Relaxed structures: R-3 MgTiO3(01-12) on I-42m Cu2CdSnTe4(101)

3 cells of MgTiO3(01-12) on 2 of Cu2CdSnTe4(101), with [2-201] along [11-1]; the film is strained by +4.1% and +0.1% in the plane and −1.3% along its normal. The learned potential PET-MAD placed the film on the substrate, for up to three pairs of terminations. DFT then relaxed up to 6 Å on each side of the interface, with the rest of the substrate held and the rest of the film rigid, and the same atoms of each slab alone.

The interface (8 Cd, 16 Cu, 30 Mg, 90 O, 8 Sn, 32 Te and 30 Ti atoms), relaxed in r2SCAN+rVV10:
214
Lattice="-3.1068 6.9127 0 -9.3205 -6.9127 0 0 0 53.76" pbc="T T F"
Te -10.377 0.391 7.175
Te -4.164 0.391 7.175
Cu -5.933 -1.012 8.041
Cu -2.826 5.901 8.041
Cd -8.716 -4.82 8.735
Cd -5.61 2.093 8.735
Te -7.907 -2.07 9.043
Te -4.8 4.843 9.043
Cu -9.545 -0.042 9.57
Cu -3.331 -0.042 9.57
Te -7.81 1.739 10.476
Te -1.597 1.739 10.476
Sn -6.188 -2.861 11.096
Sn -3.082 4.052 11.096
Te -10.894 -0.603 11.697
Te -4.681 -0.603 11.697
Cu -9.32 -5.62 12.479
Cu -6.214 1.293 12.479
Te -7.755 -3.736 13.256
Te -4.648 3.177 13.256
Cd -9.32 -1.465 13.867
Cd -3.107 -1.465 13.867
Te -7.755 0.805 14.478
Te -1.541 0.805 14.478
Cu -6.214 -4.223 15.255
Cu -3.107 2.689 15.255
Te -10.886 -2.328 16.054
Te -4.673 -2.328 16.054
Sn -6.214 -0.069 16.642
Sn -3.107 6.844 16.642
Te -7.78 -4.722 17.231
Te -4.673 2.19 17.231
Cu -9.32 -2.827 18.03
Cu -6.214 4.086 18.03
Te -7.755 -0.943 18.807
Te -1.541 -0.943 18.807
Cd -9.321 1.327 19.418
Cd -3.107 1.327 19.418
Te -10.861 -3.315 20.029
Te -4.648 -3.315 20.029
Cu -6.214 -1.431 20.805
Cu -3.107 5.482 20.805
Te -10.886 0.465 21.605
Te -4.673 0.465 21.605
Sn -9.32 -4.189 22.193
Sn -6.214 2.724 22.193
Te -7.78 -1.93 22.781
Te -4.673 4.983 22.781
Cu -9.301 0.01 23.545
Cu -3.241 -0.152 23.67
Te -1.574 1.734 24.271
Te -7.776 1.926 24.323
Cd -3.159 3.972 24.887
Cd -6.188 -2.68 25.12
Te -10.899 -0.717 25.388
Te -4.474 -0.398 25.935
Cu -9.259 -5.715 26.16
Cu -6.179 1.463 26.278
Te -5.244 3.767 27.114
Te -7.674 -4.054 27.253
Sn -9.369 -1.83 27.502
Sn -1.973 -0.056 27.568
Te -8.062 0.578 27.816
Te -2.569 3.218 27.835
O -9.669 -1.98 29.619
O -2.452 0.177 29.647
O -11.89 -0.157 29.836
O -7.608 2.656 29.89
O -6.611 -2.412 29.975
O -4.559 2.121 29.976
Ti -6.268 -4.18 30.136
Mg -5.956 3.69 30.149
Ti -11.54 -1.849 30.22
Mg -7.997 -0.844 30.237
Mg -0.833 1.39 30.253
Ti -4.309 0.41 30.389
O -8.275 -4.648 30.788
O -4.075 4.585 30.782
O -6.116 0.012 30.884
O -3.972 -1.591 30.951
O -9.169 0.754 30.999
O -1.886 3.013 31.006
Mg -9.291 -3.078 31.637
Ti -10.879 0.594 31.619
Ti -3.611 2.869 31.648
Ti -5.695 -1.847 31.662
Mg -2.054 -0.825 31.664
Mg -7.25 1.596 31.677
O -10.892 -1.394 31.927
O -5.778 -3.701 32.024
O -3.597 0.9 32.015
O -7.884 -1.684 32.106
O -0.642 0.573 32.106
O -5.768 2.937 32.115
O -5.593 -1.168 33.404
O -10.776 1.136 33.384
O -3.499 3.462 33.392
O -9.791 -3.767 33.497
O -2.554 -1.458 33.512
O -7.726 0.854 33.511
Ti -9.789 -5.616 33.805
Mg -6.148 -4.463 33.834
Mg -11.284 -2.143 33.806
Ti -7.707 -0.998 33.806
Mg -4.065 0.137 33.842
Ti -5.641 3.603 33.823
O -9.417 -1.293 34.511
O -2.165 1.011 34.523
O -7.342 3.314 34.52
O -7.273 -2.887 34.632
O -5.193 1.722 34.623
O -3.128 6.327 34.621
Ti -8.974 -3.194 35.327
Mg -5.362 -2.033 35.319
Ti -1.725 -0.889 35.327
Mg -10.54 0.271 35.319
Ti -6.903 1.415 35.327
Mg -3.291 2.575 35.319
O -8.93 -5.047 35.626
O -6.858 -0.438 35.626
O -4.787 4.17 35.626
O -3.828 -0.707 35.72
O -9.006 1.597 35.72
O -1.757 3.902 35.72
O -5.827 -2.773 37.149
O -8.857 -2.507 37.057
O -11.005 -0.469 37.149
O -1.607 -0.202 37.057
O -3.755 1.835 37.149
O -6.785 2.102 37.057
Ti -10.958 -2.32 37.449
Ti -3.709 -0.016 37.449
Ti -8.887 2.288 37.449
Mg -9.392 -5.787 37.457
Mg -7.321 -1.178 37.457
Mg -5.25 3.43 37.457
O -7.481 -4.911 38.16
O -5.41 -0.303 38.16
O -3.338 4.306 38.16
O -3.282 -1.922 38.258
O -8.46 0.382 38.258
O -1.21 2.686 38.258
Mg -8.619 -3.349 38.961
Ti -4.982 -2.205 38.968
Ti -10.16 0.099 38.968
Mg -6.548 1.26 38.961
Ti -2.911 2.404 38.968
Mg -4.477 5.868 38.961
O -10.116 -1.754 39.268
O -2.866 0.55 39.268
O -8.044 2.854 39.268
O -9.157 -6.631 39.362
O -7.085 -2.023 39.362
O -5.014 2.586 39.362
O -4.864 -1.518 40.699
O -10.043 0.786 40.699
O -2.793 3.09 40.699
O -9.084 -4.089 40.791
O -7.013 0.52 40.791
O -4.941 5.128 40.791
Ti -9.037 -5.94 41.091
Mg -10.578 -2.494 41.099
Ti -6.966 -1.332 41.091
Mg -3.329 -0.189 41.099
Mg -8.507 2.115 41.099
Ti -4.895 3.277 41.091
O -8.667 -1.618 41.803
O -1.417 0.686 41.803
O -6.596 2.99 41.803
O -6.526 -3.228 41.889
O -11.704 -0.924 41.889
O -4.455 1.381 41.889
Ti -8.225 -3.518 42.601
Mg -4.64 -2.363 42.58
Mg -9.818 -0.059 42.58
Ti -6.153 1.091 42.601
Mg -2.569 2.246 42.58
Ti -4.082 5.699 42.601
O -8.207 -5.367 42.916
O -6.136 -0.759 42.916
O -4.065 3.85 42.916
O -10.353 -3.37 43.031
O -3.104 -1.066 43.031
O -8.282 1.238 43.031
O -8.068 -2.822 44.294
O -0.819 -0.518 44.294
O -5.997 1.786 44.294
O -5.007 -3.15 44.385
O -10.185 -0.846 44.385
O -2.936 1.458 44.385
Mg -8.736 -6.007 44.778
Ti -10.22 -2.791 44.792
Mg -6.665 -1.398 44.778
Ti -2.971 -0.487 44.792
Ti -8.149 1.818 44.792
Mg -4.594 3.21 44.778
O -4.693 -0.611 45.499
O -9.871 1.693 45.499
O -2.622 3.997 45.499
O -9.757 -4.463 45.644
O -7.686 0.145 45.644
O -5.614 4.754 45.644
Ti -4.524 -2.645 46.091
Ti -9.702 -0.341 46.091
Ti -2.453 1.963 46.091
Mg -7.856 -3.556 46.186
Mg -5.785 1.052 46.186
Mg -3.714 5.661 46.186
O -9.287 -2.043 46.502
O -2.038 0.261 46.502
O -7.216 2.566 46.502
O -6.249 -2.459 46.589
O -11.427 -0.155 46.589
O -4.177 2.15 46.589

The strained slab of R-3 MgTiO3(01-12) alone (30 Mg, 90 O and 30 Ti atoms), relaxed in r2SCAN+rVV10:
150
Lattice="-3.1068 6.9127 0 -9.3205 -6.9127 0 0 0 30.24" pbc="T T F"
O -9.671 -2.092 6.742
O -2.422 0.212 6.742
O -7.6 2.516 6.742
O -6.634 -2.489 6.819
O -11.812 -0.185 6.819
O -4.563 2.119 6.819
Mg -8.066 -0.986 7.135
Mg -0.817 1.318 7.135
Mg -5.995 3.622 7.135
Ti -6.22 -4.189 7.24
Ti -11.398 -1.885 7.24
Ti -4.149 0.419 7.24
O -8.228 -4.676 7.675
O -6.157 -0.067 7.675
O -4.086 4.541 7.675
O -3.977 -1.621 7.835
O -9.155 0.683 7.835
O -1.906 2.988 7.835
Mg -9.248 -3.145 8.543
Ti -5.699 -1.739 8.529
Mg -1.999 -0.841 8.543
Ti -10.877 0.565 8.529
Mg -7.177 1.463 8.543
Ti -3.628 2.869 8.53
O -5.742 -3.681 8.947
O -10.919 -1.377 8.947
O -3.671 0.928 8.947
O -7.859 -1.72 9.031
O -0.61 0.584 9.031
O -5.788 2.889 9.031
O -5.57 -1.161 10.291
O -10.748 1.144 10.291
O -3.499 3.448 10.291
O -9.782 -3.775 10.406
O -2.533 -1.471 10.406
O -7.711 0.833 10.406
Ti -9.773 -5.625 10.724
Mg -6.112 -4.472 10.749
Mg -11.29 -2.168 10.749
Ti -7.701 -1.017 10.724
Mg -4.041 0.136 10.749
Ti -5.63 3.592 10.724
O -9.4 -1.305 11.437
O -2.151 0.999 11.437
O -7.329 3.303 11.437
O -7.253 -2.896 11.544
O -5.182 1.712 11.544
O -3.111 6.321 11.544
Ti -8.958 -3.206 12.234
Mg -5.346 -2.045 12.227
Ti -1.708 -0.901 12.234
Mg -10.524 0.259 12.227
Ti -6.886 1.403 12.234
Mg -3.274 2.563 12.227
O -8.913 -5.059 12.534
O -6.842 -0.451 12.534
O -4.771 4.158 12.534
O -11.061 -3.023 12.628
O -3.812 -0.719 12.628
O -8.99 1.585 12.628
O -8.84 -2.519 13.965
O -1.591 -0.214 13.965
O -6.769 2.09 13.965
O -5.81 -2.785 14.057
O -10.988 -0.481 14.057
O -3.739 1.823 14.057
Mg -9.376 -5.799 14.365
Ti -10.942 -2.333 14.357
Mg -7.305 -1.19 14.365
Ti -3.693 -0.028 14.357
Ti -8.871 2.276 14.357
Mg -5.234 3.418 14.365
O -7.464 -4.923 15.068
O -5.393 -0.315 15.068
O -3.322 4.294 15.068
O -10.515 -4.238 15.166
O -3.265 -1.934 15.166
O -8.443 0.37 15.166
Mg -8.603 -3.361 15.869
Ti -4.966 -2.217 15.876
Ti -10.144 0.087 15.876
Mg -6.532 1.248 15.869
Ti -2.894 2.391 15.876
Mg -4.46 5.856 15.869
O -10.099 -1.766 16.176
O -2.85 0.538 16.176
O -8.028 2.842 16.176
O -9.14 -6.643 16.27
O -7.069 -2.035 16.27
O -4.998 2.574 16.27
O -4.848 -1.53 17.607
O -10.026 0.774 17.607
O -2.777 3.078 17.607
O -9.068 -4.101 17.699
O -6.996 0.507 17.699
O -4.925 5.116 17.699
Ti -9.021 -5.952 17.999
Mg -10.562 -2.506 18.007
Ti -6.95 -1.344 17.999
Mg -3.313 -0.202 18.007
Mg -8.491 2.103 18.007
Ti -4.879 3.265 17.999
O -8.65 -1.631 18.71
O -1.401 0.674 18.71
O -6.579 2.978 18.71
O -6.51 -3.24 18.797
O -11.688 -0.936 18.797
O -4.438 1.368 18.797
Ti -8.208 -3.53 19.509
Mg -4.624 -2.375 19.488
Mg -9.802 -0.071 19.488
Ti -6.137 1.079 19.509
Mg -2.553 2.234 19.488
Ti -4.066 5.687 19.509
O -8.191 -5.379 19.824
O -6.12 -0.771 19.824
O -4.048 3.837 19.824
O -10.337 -3.382 19.939
O -3.088 -1.078 19.939
O -8.266 1.226 19.939
O -8.051 -2.834 21.201
O -0.802 -0.53 21.201
O -5.98 1.774 21.201
O -4.991 -3.162 21.293
O -10.169 -0.858 21.293
O -2.92 1.446 21.293
Mg -8.72 -6.019 21.686
Ti -10.204 -2.803 21.7
Mg -6.649 -1.411 21.686
Ti -2.954 -0.499 21.7
Ti -8.132 1.805 21.7
Mg -4.578 3.198 21.686
O -4.677 -0.623 22.407
O -9.855 1.681 22.407
O -2.606 3.985 22.407
O -9.741 -4.475 22.552
O -7.669 0.133 22.552
O -5.598 4.742 22.552
Ti -4.508 -2.657 22.999
Ti -9.686 -0.353 22.999
Ti -2.437 1.951 22.999
Mg -7.84 -3.568 23.094
Mg -5.769 1.04 23.094
Mg -3.698 5.649 23.094
O -9.271 -2.055 23.411
O -2.022 0.249 23.411
O -7.199 2.554 23.411
O -6.232 -2.471 23.497
O -11.41 -0.167 23.497
O -4.161 2.137 23.497

The interface (8 Cd, 16 Cu, 30 Mg, 90 O, 8 Sn, 32 Te and 30 Ti atoms), relaxed in r2SCAN+rVV10:
214
Lattice="-3.1068 6.9127 0 -9.3205 -6.9127 0 0 0 53.76" pbc="T T F"
Te -7.953 1.602 7.053
Te -1.74 1.602 7.053
Te -10.712 -0.625 7.878
Te -4.498 -0.625 7.878
Sn -5.81 -3.057 8.118
Sn -2.703 3.855 8.118
Cu -9.253 -5.799 8.875
Cu -6.146 1.114 8.875
Te -7.888 -3.772 9.782
Te -4.781 3.14 9.782
Cd -9.384 -1.401 10.283
Cd -3.17 -1.401 10.283
Te -7.711 0.783 10.922
Te -1.497 0.783 10.922
Cu -6.203 -4.242 11.695
Cu -3.097 2.671 11.695
Te -10.886 -2.328 12.52
Te -4.673 -2.328 12.52
Sn -6.214 -0.069 13.108
Sn -3.107 6.844 13.108
Te -7.78 -4.722 13.696
Te -4.673 2.19 13.696
Cu -9.32 -2.827 14.496
Cu -6.214 4.086 14.496
Te -7.755 -0.943 15.273
Te -1.541 -0.943 15.273
Cd -9.321 1.327 15.883
Cd -3.107 1.327 15.883
Te -10.861 -3.315 16.494
Te -4.648 -3.315 16.494
Cu -6.214 -1.431 17.271
Cu -3.107 5.482 17.271
Te -10.886 0.465 18.07
Te -4.673 0.465 18.07
Sn -9.32 -4.189 18.659
Sn -6.214 2.724 18.659
Te -7.78 -1.93 19.247
Te -4.673 4.983 19.247
Cu -9.32 -0.034 20.046
Cu -3.107 -0.034 20.046
Te -7.755 1.85 20.823
Te -1.541 1.85 20.823
Cd -6.214 -2.793 21.434
Cd -3.107 4.12 21.434
Te -10.861 -0.522 22.045
Te -4.648 -0.522 22.045
Cu -9.321 -5.551 22.822
Cu -6.214 1.362 22.822
Te -7.842 -3.63 23.545
Te -4.628 3.256 23.613
Sn -2.972 -1.34 24.192
Sn -9.434 -1.448 24.257
Te -7.924 0.83 24.763
Te -1.501 1.008 24.857
Cu -6.379 -4.174 25.525
Cu -3.138 2.843 25.665
Te -4.561 -2.469 26.201
Te -11.063 -1.981 26.538
Cd -5.979 -0.135 26.482
Cd -8.614 -6.097 26.668
Te -4.506 1.835 27.582
Te -7.469 -3.857 27.817
Cu -6.449 3.311 28.078
Cu -9.197 -2.014 28.239
O -8.955 -1.035 29.875
O -1.672 1.33 29.91
O -6.848 3.649 29.917
O -5.946 -1.38 29.968
O -11.094 0.893 30.077
O -3.788 3.275 30.128
Mg -9.382 -4.464 30.296
Mg -7.356 0.131 30.337
Ti -3.423 1.487 30.267
Ti -5.583 -3.081 30.37
Mg -5.214 4.778 30.404
Ti -10.783 -0.81 30.49
O -5.454 1.034 30.914
O -3.339 5.671 30.934
O -7.484 -3.55 31.005
O -3.254 -0.499 30.994
O -8.436 1.783 31.009
O -10.485 -2.838 31.075
Ti -4.975 -0.625 31.722
Mg -6.483 2.581 31.748
Mg -8.567 -2.026 31.793
Mg -1.313 0.328 31.773
Ti -10.14 1.655 31.758
Ti -2.877 3.843 31.782
O -5.021 -2.593 32.088
O -10.14 -0.321 32.15
O -2.907 1.97 32.13
O -9.185 -5.225 32.238
O -7.144 -0.626 32.223
O -5.078 3.977 32.253
O -6.897 -4.699 33.519
O -4.843 -0.083 33.488
O -2.788 4.53 33.525
O -9.065 -2.687 33.636
O -1.813 -0.377 33.619
O -6.992 1.922 33.611
Ti -9.045 -4.537 33.94
Mg -5.38 -3.368 33.935
Ti -6.979 0.073 33.926
Mg -3.323 1.226 33.945
Ti -4.899 4.687 33.933
Mg -10.581 -1.084 33.964
O -3.501 -2.52 34.644
O -8.673 -0.217 34.645
O -1.423 2.088 34.645
O -6.531 -1.806 34.745
O -11.707 0.496 34.754
O -4.461 2.795 34.757
Ti -8.235 -2.114 35.446
Mg -4.623 -0.954 35.439
Ti -0.986 0.19 35.446
Mg -9.801 1.35 35.439
Ti -6.164 2.494 35.446
Mg -2.552 3.655 35.439
O -8.191 -3.967 35.746
O -6.12 0.641 35.746
O -4.048 5.25 35.746
O -10.339 -1.932 35.84
O -3.09 0.372 35.84
O -8.268 2.677 35.84
O -8.118 -1.427 37.176
O -0.869 0.877 37.176
O -6.046 3.181 37.176
O -5.088 -1.694 37.268
O -10.266 0.61 37.268
O -3.017 2.914 37.268
Mg -8.654 -4.707 37.577
Ti -5.041 -3.545 37.569
Ti -10.22 -1.241 37.569
Mg -6.582 -0.099 37.577
Ti -2.97 1.063 37.569
Mg -4.511 4.51 37.577
O -6.742 -3.832 38.28
O -4.671 0.777 38.28
O -2.6 5.385 38.28
O -9.792 -3.147 38.378
O -2.543 -0.843 38.378
O -7.721 1.461 38.378
Mg -7.88 -2.269 39.081
Ti -4.243 -1.126 39.088
Mg -0.631 0.035 39.081
Ti -9.421 1.179 39.088
Mg -5.809 2.339 39.081
Ti -2.172 3.483 39.088
O -4.199 -2.979 39.388
O -9.377 -0.675 39.388
O -2.127 1.63 39.388
O -8.418 -5.552 39.482
O -6.347 -0.943 39.482
O -4.276 3.665 39.482
O -4.126 -0.439 40.818
O -9.304 1.866 40.818
O -2.055 4.17 40.818
O -8.345 -3.01 40.91
O -1.096 -0.705 40.91
O -6.274 1.599 40.91
Ti -8.299 -4.861 41.211
Mg -9.84 -1.414 41.219
Ti -6.227 -0.253 41.211
Mg -2.59 0.89 41.219
Mg -7.768 3.194 41.219
Ti -4.156 4.356 41.211
O -9.999 -5.147 41.922
O -7.928 -0.539 41.922
O -5.857 4.069 41.922
O -5.787 -2.149 42.009
O -10.965 0.156 42.009
O -3.716 2.46 42.009
Ti -7.486 -2.438 42.72
Mg -3.901 -1.283 42.7
Ti -0.237 -0.134 42.72
Mg -9.079 1.021 42.7
Ti -5.415 2.17 42.72
Mg -1.83 3.325 42.7
O -7.468 -4.288 43.035
O -5.397 0.32 43.035
O -3.326 4.929 43.035
O -9.614 -2.291 43.151
O -2.365 0.013 43.151
O -7.543 2.318 43.151
O -9.4 -6.351 44.413
O -7.329 -1.743 44.413
O -5.258 2.866 44.413
O -4.268 -2.071 44.504
O -9.446 0.233 44.504
O -2.197 2.538 44.504
Mg -7.997 -4.928 44.898
Ti -9.481 -1.712 44.911
Mg -5.926 -0.319 44.898
Ti -2.232 0.593 44.911
Ti -7.41 2.897 44.911
Mg -3.855 4.289 44.898
O -6.026 -4.14 45.618
O -11.204 -1.836 45.618
O -3.955 0.468 45.618
O -9.018 -3.384 45.763
O -1.769 -1.08 45.763
O -6.947 1.225 45.763
Ti -3.785 -1.566 46.21
Ti -8.963 0.738 46.21
Ti -1.714 3.043 46.21
Mg -7.118 -2.477 46.305
Mg -12.296 -0.173 46.305
Mg -5.047 2.132 46.305
O -8.548 -0.963 46.622
O -1.299 1.341 46.622
O -6.477 3.645 46.622
O -5.51 -1.38 46.708
O -10.688 0.925 46.708
O -3.439 3.229 46.708
